Relaxed point defects in ScVO4 (P2/c)

Each is one defect in a periodic cell, named by the atoms that it adds and removes. Nearby atoms may have rearranged, and its site needn't be the most stable one. Unless it was free, the lattice is the bulk crystal's, which may come from another functional.

One O vacancy (O63Sc16V16, net moment 2 μB), relaxed in r2SCAN:
95
Lattice="0 -10.4985 0 9.4895 5.2492 -0.4492 -0.7346 -15.7477 9.8664" pbc="T T T"
O 8.231 -2.294 -0.372
O 8.266 2.969 -0.352
O 6.03 2.187 -0.262
O 5.986 -3.029 -0.249
O 3.47 -2.213 -0.156
O 1.299 -3.088 0.046
O 5.962 -5.787 0.225
O 5.871 -0.512 0.176
O 1.121 -5.865 0.46
O 1.11 -0.482 0.463
Sc 9.277 -3.92 0.595
Sc 9.339 1.182 0.731
Sc 4.614 -9.242 0.917
V 7.116 -6.82 0.923
V 6.953 -1.622 0.887
Sc 4.61 -3.925 0.991
V 2.345 -6.899 1.082
V 2.227 -1.576 1.129
O 8.163 -0.571 1.546
O 8.293 -5.744 1.595
O 3.367 -10.94 1.762
O 3.38 -5.699 1.754
O 8.126 -8.313 2.103
O 8.058 -3.078 2.099
O 5.835 -2.164 2.217
O 3.495 -8.129 2.278
O 6.017 -7.344 2.301
O 3.325 -2.985 2.321
O 1.125 -7.763 2.379
O 1.17 -12.544 2.533
O 5.682 -9.944 2.603
O 5.696 -4.702 2.643
O 1 -4.715 2.836
Sc 9.182 -1.398 3.203
Sc 9.105 -6.712 3.307
Sc 4.379 -11.77 3.42
V 6.808 -8.934 3.361
Sc 4.5 -6.46 3.382
V 6.863 -3.688 3.373
V 2.097 -14.145 3.576
V 2.342 -8.626 3.702
O 7.929 -10.068 3.985
O 7.949 -4.824 4.036
O 3.223 -15.247 4.241
O 3.181 -10.011 4.205
O 7.871 -12.78 4.538
O 7.866 -7.583 4.613
O 5.68 -13.614 4.692
O 5.657 -8.384 4.693
O 3.121 -12.737 4.775
O 3.151 -7.416 4.773
O 0.885 -13.586 4.87
O 0.908 -8.29 4.916
O 5.484 -11.074 5.093
O 5.521 -5.822 5.116
O 0.796 -11.02 5.226
O 0.733 -16.279 5.302
Sc 8.994 -14.492 5.694
Sc 8.943 -9.25 5.656
V 6.61 -12.136 5.802
Sc 4.247 -14.494 5.919
V 6.626 -6.89 5.851
V 1.888 -12.088 6.016
Sc 4.282 -9.285 5.988
V 1.799 -17.331 6.101
O 7.744 -11.022 6.449
O 7.779 -16.274 6.485
O 3.008 -16.272 6.711
O 3.006 -11.008 6.714
O 7.679 -13.538 7.028
O 7.704 -8.277 7.033
O 5.447 -17.977 7.132
O 5.46 -12.715 7.124
O 2.903 -18.8 7.239
O 2.923 -13.547 7.2
O 0.729 -12.658 7.31
O 0.705 -17.879 7.418
O 5.328 -15.242 7.584
O 5.241 -10.037 7.618
O 0.584 -15.226 7.748
O 0.585 -20.444 7.822
Sc 8.81 -17.08 8.155
Sc 8.741 -11.746 8.183
V 6.443 -19.402 8.272
V 6.452 -14.177 8.289
Sc 4.052 -17.054 8.39
V 1.703 -14.168 8.439
Sc 4.134 -11.738 8.38
V 1.731 -19.402 8.546
O 7.627 -20.581 8.917
O 7.574 -15.305 8.938
O 2.849 -20.503 9.203
O 2.826 -15.255 9.154
O 0.536 -24.066 9.726
O 2.763 -23.2 9.67
